Relaxed structures from a DFT study of a Ga dangling bond (backed by two As and one O) near the interface of Al2O3 on cation-terminated In0.5Ga0.5As(001)

They can include metastable forms and reference structures, such as a clean host or a free molecule. Learned potentials proposed many of the starting structures, and made any amorphous part.

A reaction's end (Al58As48Ga28H3In28O99, net moment 1 μB), relaxed in HSE06:
264
Lattice="11.849 0 0 0 11.7451 0 0.4268 0.5867 31.418" pbc="T T T"
In 6.51 5.632 0.035
In 0.479 0.113 0.07
Ga 9.087 3.139 0.091
O 7.863 10.586 0.127
Ga 2.66 3.306 0.237
In 11.426 6.603 0.281
In 6.141 0.055 0.468
Ga 2.912 9.171 0.844
Ga 8.964 9.268 0.838
As 4.398 4.72 1.52
As 7.655 1.806 1.659
As 10.266 4.702 1.66
As 1.687 1.665 1.827
As 1.551 7.468 1.823
As 7.534 7.456 1.752
As 10.554 10.767 1.872
As 4.437 10.615 2.009
In 0.054 3.209 3.121
In 5.938 3.256 3.083
Ga 9.033 0.356 3.217
Ga 3.115 6.074 3.179
Ga 8.896 6.065 3.244
In 6.007 8.95 3.289
In 0.087 9.11 3.31
Ga 3.018 0.336 3.392
As 1.703 4.621 4.62
As 7.649 10.526 4.614
As 4.479 1.784 4.712
As 10.329 1.82 4.71
As 7.533 4.616 4.691
As 4.351 7.571 4.729
As 10.315 7.561 4.667
As 1.692 10.533 4.787
In 6.052 0.227 6.12
Ga 3.053 3.201 6.15
In 0.113 6.11 6.097
Ga 8.971 9.06 6.124
In 11.902 0.292 6.162
Ga 8.937 3.209 6.177
In 5.99 6.117 6.17
Ga 3.036 9.058 6.219
As 1.684 1.736 7.619
As 7.602 1.706 7.629
As 4.403 4.648 7.637
As 10.354 4.668 7.593
As 1.658 7.57 7.632
As 7.597 7.611 7.607
As 4.441 10.534 7.615
As 10.324 10.524 7.607
Ga 8.993 6.138 9.045
Ga 3.053 0.248 9.065
Ga 8.97 0.238 9.087
In 6.007 3.177 9.095
In 11.925 3.194 9.087
Ga 3.035 6.108 9.085
In 11.9 9.045 9.081
In 5.998 9.056 9.1
As 10.345 1.706 10.55
As 7.637 4.672 10.511
As 4.411 7.552 10.546
As 1.665 10.518 10.51
As 4.416 1.699 10.55
As 1.663 4.667 10.562
As 10.34 7.556 10.57
As 7.6 10.517 10.557
In 11.941 0.227 12.012
In 6.041 0.269 12.032
Ga 3.036 3.175 11.983
Ga 8.993 3.214 11.991
In 6.059 6.12 12.008
Ga 2.998 9.012 11.956
Ga 8.94 9.011 12.003
In 11.948 6.119 12.082
As 4.469 4.608 13.419
As 4.388 10.47 13.357
As 10.31 10.477 13.424
As 1.663 1.736 13.459
As 7.63 1.793 13.474
As 10.366 4.616 13.54
As 1.667 7.626 13.549
As 7.599 7.575 13.546
Ga 3.053 11.938 14.785
Ga 8.989 11.988 14.843
Ga 3.131 6.087 14.854
In 5.947 9.107 14.922
In 5.954 3.143 14.998
Ga 9.022 6.101 15.003
In 11.769 9.01 15.017
In 11.943 3.141 15.052
As 4.524 1.401 16.344
As 1.926 4.546 16.328
As 1.619 10.586 16.254
As 7.421 10.782 16.287
As 4.466 7.515 16.398
As 10.446 1.45 16.466
As 7.635 4.548 16.5
As 10.318 7.495 16.604
Ga 8.728 9.149 17.466
Ga 2.846 8.927 17.578
Ga 8.753 2.645 17.738
Ga 3.129 2.838 17.654
In 6.412 6.458 17.809
In 0.451 5.916 17.964
In 0.564 0.38 18.095
O 1.446 7.812 18.214
In 6.084 0.348 18.306
O 7.38 8.174 18.401
O 1.632 2.135 18.624
H 10.358 4.429 18.592
O 7.861 1.518 18.93
O 4.361 3.336 18.972
O 9.874 3.68 18.995
O 3.047 9.976 19.03
O 8.761 10.175 19.124
O 3.478 6.057 19.539
O 4.371 0.722 19.628
H 10.527 3.172 19.563
O 5.832 10.33 19.716
O 0.802 4.678 19.828
Al 4.641 4.841 19.805
O 6.146 5.817 19.806
Al 0.975 8.395 19.766
Al 7.265 9.312 19.767
O 11.344 9.303 19.885
O 11.665 11.765 19.983
Al 1.227 3.004 20.109
Al 10.169 10.687 20.141
Al 4.093 10.784 20.135
Al 4.431 2.257 20.599
O 11.896 7.119 20.703
Al 8.043 1.511 20.77
O 11.449 2.572 20.77
O 6.325 2.232 20.912
O 2.314 8.339 20.932
Al 3.197 6.854 21.011
O 9.609 0.554 21.113
O 2.658 2.955 21.127
O 7.229 8.231 21.211
Al 0.543 5.579 21.29
O 4.814 4.044 21.398
Al 6.257 6.72 21.363
O 8.61 3.135 21.52
Al 10.927 8.463 21.489
O 9.529 9.696 21.525
Al 11.439 0.883 21.643
O 3.238 10.656 21.799
Al 6.744 3.713 21.928
O 7.392 11.955 21.934
Al 10.318 3.351 22
O 2.216 5.707 22.019
O 4.63 6.975 22.011
O 4.358 1.227 22.195
O 10.992 4.981 22.233
O 1.28 0.978 22.37
O 6.984 5.46 22.376
Al 2.191 9.297 22.432
Al 3.129 4.116 22.455
O 9.851 7.467 22.523
O 0.363 9.145 22.545
Al 6.034 1.105 22.628
Al 8.436 8.621 22.559
Al 9.02 11.479 22.799
Al 2.909 12.14 22.807
O 10.9 11.49 23.05
O 11.066 2.351 23.234
O 6.573 2.712 23.369
Al 10.303 6.091 23.508
O 1.633 3.791 23.605
O 2.907 8.14 23.613
O 4.202 4.789 23.71
O 8.533 10.004 23.742
Al 1.095 2.094 23.795
Al 3.829 6.595 23.805
O 8.891 1.184 23.941
O 7.587 7.718 23.882
Al 11.869 10.304 23.856
Al 7.319 6.006 24.058
O 1.846 10.387 24.071
O 8.992 5.204 24.248
O 2.825 1.333 24.349
O 6.222 0.478 24.388
O 11.785 6.408 24.437
Al 7.391 1.786 24.598
Al 1.211 5.146 24.73
O 5.279 6.824 24.778
Al 10.347 1.69 24.902
Al 2.438 9.015 25.078
Al 8.181 8.963 25.148
O 12.124 1.468 25.225
O 11.056 9.596 25.245
Al 5.069 4.722 25.26
O 6.836 4.817 25.263
O 2.657 5.971 25.254
O 6.37 9.572 25.441
O 9.503 7.592 25.558
Al 8.57 4.16 25.722
Al 11.436 7.813 25.712
O 10.272 3.376 25.776
Al 3.72 1.513 25.881
Al 5.415 8.18 25.925
Al 6.104 11.26 25.871
O 4.642 3.082 25.97
O 7.871 2.538 26.06
O 1.28 8.349 26.197
O 3.75 8.799 26.209
O 9.776 0.521 26.283
O 1.054 4.34 26.307
O 4.605 11.863 26.542
O 8.626 9.718 26.724
Al 10.311 10.532 26.711
Al 0.765 1.078 26.84
O 4.551 5.397 26.926
Al 2.642 5.138 27.02
O 2.418 1.523 27.117
Al 11.444 3.691 27.09
O 11.173 6.604 27.053
Al 9.41 6.677 27.062
O 6.608 7.491 27.097
O 12.12 11.208 27.067
O 6.972 12.082 27.223
O 8.763 5.064 27.26
Al 8.487 1.305 27.377
Al 2.628 8.132 27.583
Al 4.871 3.702 27.736
O 11.572 2.094 27.867
O 1.947 6.49 27.978
Al 5.625 6.357 28.137
Al 7.666 8.85 28.058
O 3.118 3.842 28.207
O 10.86 9.471 28.215
Al 12.141 6.23 28.448
O 4.198 7.601 28.386
Al 5.439 12.166 28.362
O 4.928 2.138 28.477
O 8.801 2.694 28.531
O 6.29 4.641 28.469
O 8.896 7.479 28.479
O 6.11 9.717 28.478
Al 0.395 10.44 28.616
Al 8.028 4.244 28.724
O 11.775 4.519 28.682
O 1.991 9.561 28.674
Al 3.097 1.989 28.756
O 9.253 12.081 28.834
O 3.74 11.934 29.139
Al 10.596 1.416 29.23
Al 5.216 8.58 29.435
Al 10.029 8.491 29.464
O 8.486 9.525 29.523
O 11.473 7.204 29.685
O 11.776 11.788 29.721
O 6.18 7.116 29.765
Al 3.055 10.503 29.751
Al 8.078 11.175 29.781
O 6.532 12.063 29.839
O 1.729 2.146 29.909
Al 0.646 3.548 30.017
O 8.318 4.759 30.445
O 10.894 2.695 30.556
O 4.19 9.396 30.576
H 4.129 3.247 30.68
O 1.494 4.651 31.071
O 10.46 8.794 31.193
O 2.159 10.796 31.232

A reaction's end (Al58As48Ga28H3In28O99, net moment 1 μB), relaxed in HSE06:
264
Lattice="11.849 0 0 0 11.7451 0 0.4268 0.5867 31.418" pbc="T T T"
In 6.509 5.634 0.03
In 0.484 0.103 0.079
Ga 9.084 3.138 0.091
O 7.874 10.592 0.138
Ga 2.667 3.308 0.239
In 11.423 6.604 0.284
In 6.141 0.052 0.476
Ga 2.912 9.159 0.844
Ga 8.968 9.268 0.849
As 4.399 4.724 1.511
As 7.653 1.807 1.656
As 10.264 4.7 1.655
As 7.531 7.457 1.746
As 1.691 1.665 1.824
As 1.549 7.461 1.821
As 10.559 10.765 1.875
As 4.434 10.608 2.005
In 0.053 3.206 3.115
In 5.935 3.257 3.074
Ga 9.031 0.356 3.211
Ga 3.112 6.068 3.172
Ga 8.893 6.064 3.235
In 6.006 8.947 3.285
In 0.09 9.105 3.308
Ga 3.018 0.334 3.386
As 1.701 4.618 4.612
As 7.648 10.525 4.605
As 4.481 1.782 4.702
As 10.325 1.818 4.698
As 7.529 4.617 4.677
As 4.348 7.565 4.715
As 10.314 7.557 4.656
As 1.694 10.532 4.776
In 6.052 0.226 6.111
In 11.899 0.289 6.146
Ga 3.05 3.197 6.137
In 0.111 6.108 6.087
Ga 8.971 9.057 6.11
Ga 8.932 3.209 6.159
In 5.986 6.114 6.156
Ga 3.038 9.056 6.203
As 1.68 1.732 7.601
As 7.6 1.709 7.614
As 4.402 4.642 7.62
As 10.351 4.661 7.574
As 1.654 7.576 7.614
As 7.594 7.609 7.587
As 4.44 10.529 7.599
As 10.325 10.52 7.59
Ga 3.051 0.245 9.045
Ga 8.99 6.133 9.019
Ga 8.969 0.237 9.064
In 5.996 3.167 9.084
In 11.922 3.189 9.066
Ga 3.03 6.106 9.056
In 11.897 9.044 9.07
In 6.007 9.06 9.08
As 4.404 1.69 10.538
As 10.349 1.697 10.534
As 1.657 4.668 10.533
As 7.636 4.665 10.489
As 4.414 7.549 10.513
As 10.331 7.551 10.546
As 1.658 10.524 10.502
As 7.603 10.527 10.537
Ga 3.008 9.013 11.919
In 11.943 0.236 12.019
In 6.044 0.272 12.011
Ga 3.019 3.179 11.954
Ga 8.981 3.195 11.965
In 6.058 6.119 11.974
In 11.935 6.111 12.044
Ga 8.94 9.016 11.975
As 4.388 10.467 13.334
As 4.478 4.595 13.383
As 10.308 10.472 13.43
As 1.653 1.771 13.476
As 7.629 1.785 13.466
As 10.35 4.609 13.511
As 1.689 7.595 13.499
As 7.585 7.586 13.516
Ga 3.183 6.099 14.813
Ga 3.055 11.941 14.76
Ga 8.882 5.99 14.939
In 5.93 9.097 14.905
In 11.904 9.07 14.94
Ga 8.992 12.001 14.858
In 5.953 3.144 14.98
In 11.809 3.07 15.063
As 1.983 4.415 16.199
As 4.582 1.342 16.322
As 1.617 10.649 16.28
As 7.393 10.79 16.268
As 4.448 7.524 16.424
As 10.181 7.633 16.366
As 7.59 4.527 16.506
As 10.366 1.465 16.551
H 10.833 6.85 17.476
Ga 8.68 9.215 17.496
Ga 3.177 2.716 17.644
Ga 2.874 9.031 17.553
In 6.459 6.486 17.788
Ga 8.82 2.807 17.903
In 0.479 0.423 18.121
O 1.481 7.828 18.222
In 6.144 0.378 18.335
In 1.699 5.774 18.261
O 7.403 8.196 18.446
O 1.658 2.129 18.635
O 9.744 3.999 18.915
O 7.866 1.529 18.97
O 4.336 3.371 18.969
O 3.066 10.005 19.047
O 8.751 10.219 19.143
H 10.547 3.609 19.269
O 4.384 0.758 19.631
O 3.384 6.032 19.568
O 5.841 10.358 19.745
O 0.848 4.663 19.831
Al 4.654 4.844 19.825
O 6.072 5.897 19.801
Al 0.944 8.412 19.763
Al 7.268 9.339 19.809
O 11.3 9.283 19.855
O 11.689 11.732 20.05
Al 1.235 2.957 20.133
Al 4.108 10.822 20.148
Al 10.166 10.704 20.168
Al 4.436 2.271 20.627
O 11.91 7.116 20.7
Al 8.047 1.524 20.785
O 11.506 2.555 20.816
O 6.319 2.264 20.943
O 2.303 8.356 20.919
O 9.611 0.564 21.142
O 2.665 2.945 21.148
Al 3.159 6.876 21.087
O 7.22 8.249 21.241
Al 0.504 5.568 21.296
O 4.79 4.073 21.41
Al 6.255 6.739 21.38
Al 10.913 8.453 21.481
O 9.526 9.689 21.528
O 8.598 3.133 21.567
Al 11.448 0.885 21.676
O 3.246 10.665 21.81
Al 10.326 3.333 21.956
Al 6.794 3.716 21.965
O 2.185 5.694 22.021
O 4.619 6.963 22.008
O 7.387 11.972 21.952
O 4.359 1.232 22.213
O 10.974 4.972 22.231
O 1.286 0.967 22.405
O 6.976 5.475 22.389
Al 2.18 9.317 22.43
Al 3.12 4.111 22.475
O 9.851 7.463 22.525
O 0.352 9.161 22.522
Al 8.441 8.629 22.577
Al 6.033 1.12 22.652
Al 9.013 11.504 22.825
Al 2.915 12.142 22.829
O 10.89 11.499 23.082
O 11.056 2.358 23.246
O 6.558 2.727 23.405
Al 10.286 6.08 23.511
O 1.633 3.791 23.621
O 2.891 8.124 23.594
O 4.192 4.786 23.734
Al 1.087 2.096 23.81
O 8.538 10.016 23.752
Al 3.822 6.589 23.86
O 7.597 7.732 23.896
Al 11.858 10.298 23.858
O 8.878 1.197 23.964
Al 7.284 6.029 24.086
O 1.838 10.372 24.069
O 8.97 5.222 24.267
O 6.214 0.485 24.408
O 2.829 1.323 24.373
O 11.772 6.401 24.437
Al 7.381 1.793 24.629
Al 1.2 5.148 24.743
O 5.304 6.848 24.762
Al 10.344 1.702 24.909
Al 2.428 8.997 25.07
O 12.122 1.483 25.243
Al 8.186 8.973 25.16
O 11.054 9.592 25.249
Al 5.075 4.654 25.267
O 6.827 4.812 25.273
O 2.643 5.987 25.258
O 6.375 9.579 25.447
O 9.502 7.601 25.576
Al 8.569 4.168 25.731
Al 11.424 7.809 25.72
O 10.271 3.389 25.786
Al 3.719 1.485 25.905
Al 5.421 8.189 25.931
Al 6.109 11.259 25.889
O 4.653 3.042 25.986
O 7.87 2.549 26.083
O 1.273 8.341 26.196
O 3.745 8.787 26.192
O 9.777 0.528 26.293
O 1.059 4.339 26.316
O 4.605 11.839 26.564
O 8.625 9.729 26.734
Al 10.312 10.537 26.718
Al 0.763 1.078 26.853
O 4.549 5.376 26.907
Al 2.642 5.133 27.032
O 2.417 1.511 27.137
Al 11.445 3.691 27.101
O 11.17 6.594 27.058
Al 9.406 6.678 27.073
O 6.615 7.487 27.09
O 12.119 11.205 27.068
O 6.974 12.088 27.232
O 8.753 5.07 27.27
Al 8.491 1.31 27.393
Al 2.625 8.127 27.577
Al 4.87 3.688 27.752
O 11.57 2.094 27.877
O 1.946 6.487 27.982
Al 5.629 6.35 28.125
Al 7.664 8.853 28.064
O 3.12 3.837 28.214
O 10.858 9.471 28.217
O 4.202 7.592 28.364
Al 5.441 12.153 28.378
O 4.928 2.126 28.493
O 8.795 2.696 28.544
O 6.283 4.637 28.469
Al 12.139 6.228 28.455
O 8.894 7.484 28.487
O 6.098 9.712 28.464
Al 0.397 10.434 28.617
Al 8.022 4.244 28.731
O 11.778 4.518 28.691
O 1.994 9.554 28.666
Al 3.098 1.978 28.775
O 9.261 12.084 28.844
Al 10.609 1.409 29.244
O 3.74 11.926 29.156
Al 5.211 8.571 29.426
Al 10.027 8.494 29.47
O 8.48 9.529 29.528
O 11.472 7.207 29.686
O 11.786 11.782 29.722
O 6.179 7.112 29.753
Al 3.052 10.491 29.754
Al 8.09 11.181 29.796
O 6.536 12.05 29.847
O 1.725 2.141 29.916
Al 0.647 3.546 30.029
O 8.316 4.763 30.445
O 10.897 2.691 30.563
O 4.185 9.378 30.57
H 4.125 3.239 30.677
O 1.5 4.653 31.071
O 10.461 8.798 31.195
O 2.154 10.78 31.232
